Relaxed structures: In0.6875Al0.3125As0.375Sb0.625/In0.5625Al0.4375Sb on InP0.125Sb0.875(001)

Each layer is strained to the substrate's lattice, and an alloy is one quasirandom cell.

Bulk In0.6875Al0.3125As0.375Sb0.625, strained in its (001) plane (5 Al, 6 As, 11 In and 10 Sb atoms), relaxed in r2SCAN+rVV10:
32
Lattice="9.1174 0 0 0 9.1174 0 0 0 11.9884" pbc="T T T"
In 0.023 4.452 0.632
In 4.537 4.569 0.553
Al 4.538 0.017 0.671
In 0.019 0.077 0.74
As 6.707 0.044 2.025
As 2.411 0.031 2.059
Sb 2.299 4.542 2.226
Sb 6.821 4.528 2.179
In 2.292 6.995 3.605
In 6.827 6.99 3.585
In 2.385 2.136 3.712
In 6.73 2.138 3.698
As 4.561 2.234 5.232
Sb 4.557 6.86 5.226
Sb 9.114 2.159 5.286
Sb 0.006 6.97 5.253
In 4.538 4.447 6.716
In 4.538 0.09 6.773
In 0.024 4.578 6.819
Al 0.021 9.109 6.856
Sb 6.89 9.048 8.306
Sb 2.229 0.028 8.39
Sb 6.79 4.626 8.404
Sb 2.331 4.525 8.486
Al 2.42 6.883 9.842
Al 2.3 2.227 9.95
In 6.82 2.233 9.911
Al 6.688 6.887 9.856
Sb 9.116 6.848 11.133
As 0.103 2.24 11.19
As 4.549 6.987 11.224
As 4.459 2.147 11.279

A superlattice of the two layers (17 Al, 9 As, 31 In and 39 Sb atoms), relaxed in r2SCAN:
96
Lattice="9.1174 0 0 0 9.1174 0 0 0 36.8092" pbc="T T T"
In 4.577 4.578 0.607
In 9.1 4.552 0.602
In 9.102 0.015 0.697
Al 4.574 9.115 0.77
As 2.38 0.038 2.059
As 6.737 0.009 2.106
Sb 2.275 4.537 2.196
Sb 6.843 4.562 2.248
In 2.283 6.984 3.601
In 2.35 2.146 3.719
In 6.762 2.146 3.728
In 6.834 6.985 3.689
As 4.553 2.238 5.222
Sb 0.001 2.16 5.337
Sb 4.526 6.86 5.261
Sb 0.033 6.969 5.302
In 4.527 4.437 6.74
In 4.527 0.104 6.787
In 0.029 4.58 6.86
Al 0.028 9.108 6.892
Sb 6.887 9.052 8.319
Sb 2.227 0.036 8.418
Sb 6.787 4.631 8.426
Sb 2.329 4.525 8.523
In 6.826 2.234 9.93
Al 2.415 6.891 9.863
Al 6.69 6.896 9.874
Al 2.292 2.227 9.976
As 0.106 2.238 11.23
Sb 9.116 6.858 11.17
As 4.548 6.998 11.223
As 4.454 2.142 11.277
In 4.529 4.571 12.508
Al 4.534 0.021 12.661
In 0.032 4.455 12.655
In 0.027 0.083 12.784
As 6.675 0.062 14.028
As 2.447 0.032 14.094
Sb 6.791 4.524 14.142
Sb 2.331 4.557 14.222
In 6.772 6.982 15.535
In 2.35 6.99 15.645
In 2.454 2.161 15.718
In 6.667 2.161 15.697
Sb 9.113 2.195 17.149
Sb 9.086 6.924 17.136
Sb 4.601 6.79 17.31
As 4.568 2.306 17.355
Al 4.583 4.444 18.69
In 9.095 4.561 18.674
In 4.585 0.067 18.843
In 9.09 9.114 18.882
Sb 2.363 4.607 20.213
Sb 6.757 4.527 20.296
Sb 6.828 0.013 20.543
Sb 2.289 9.048 20.459
Al 2.308 6.757 21.834
Al 6.812 6.762 21.842
In 2.283 2.345 21.917
Al 6.832 2.341 21.894
Sb 0.001 6.719 23.28
Sb 4.56 6.729 23.331
Sb 9.015 2.373 23.441
Sb 4.661 2.369 23.453
Al 4.588 4.586 24.941
Al 9.088 4.593 24.925
In 4.59 9.073 24.93
In 9.084 9.062 24.92
Sb 2.276 4.564 26.336
Sb 6.841 4.659 26.436
Sb 2.283 9.116 26.526
Sb 6.832 9.02 26.626
In 2.294 2.347 28.082
In 6.828 2.341 28.083
In 2.293 6.776 28.084
Al 6.827 6.776 28.081
Sb 9.022 6.787 29.602
Sb 0.002 2.321 29.709
Sb 4.657 6.714 29.655
Sb 4.561 2.396 29.764
In 4.593 9.078 31.21
In 9.078 9.078 31.227
Al 4.591 4.596 31.308
In 9.083 4.594 31.366
Sb 2.284 9.005 32.804
Sb 2.388 4.671 32.852
Sb 6.829 9.112 32.917
Sb 6.725 4.57 32.96
In 2.332 2.251 34.341
Al 6.788 2.252 34.381
Al 2.318 6.872 34.4
Al 6.801 6.872 34.408
Sb 9.039 2.265 35.815
Sb 0.002 6.859 35.807
Sb 4.559 6.976 35.921
Sb 4.64 2.158 35.973
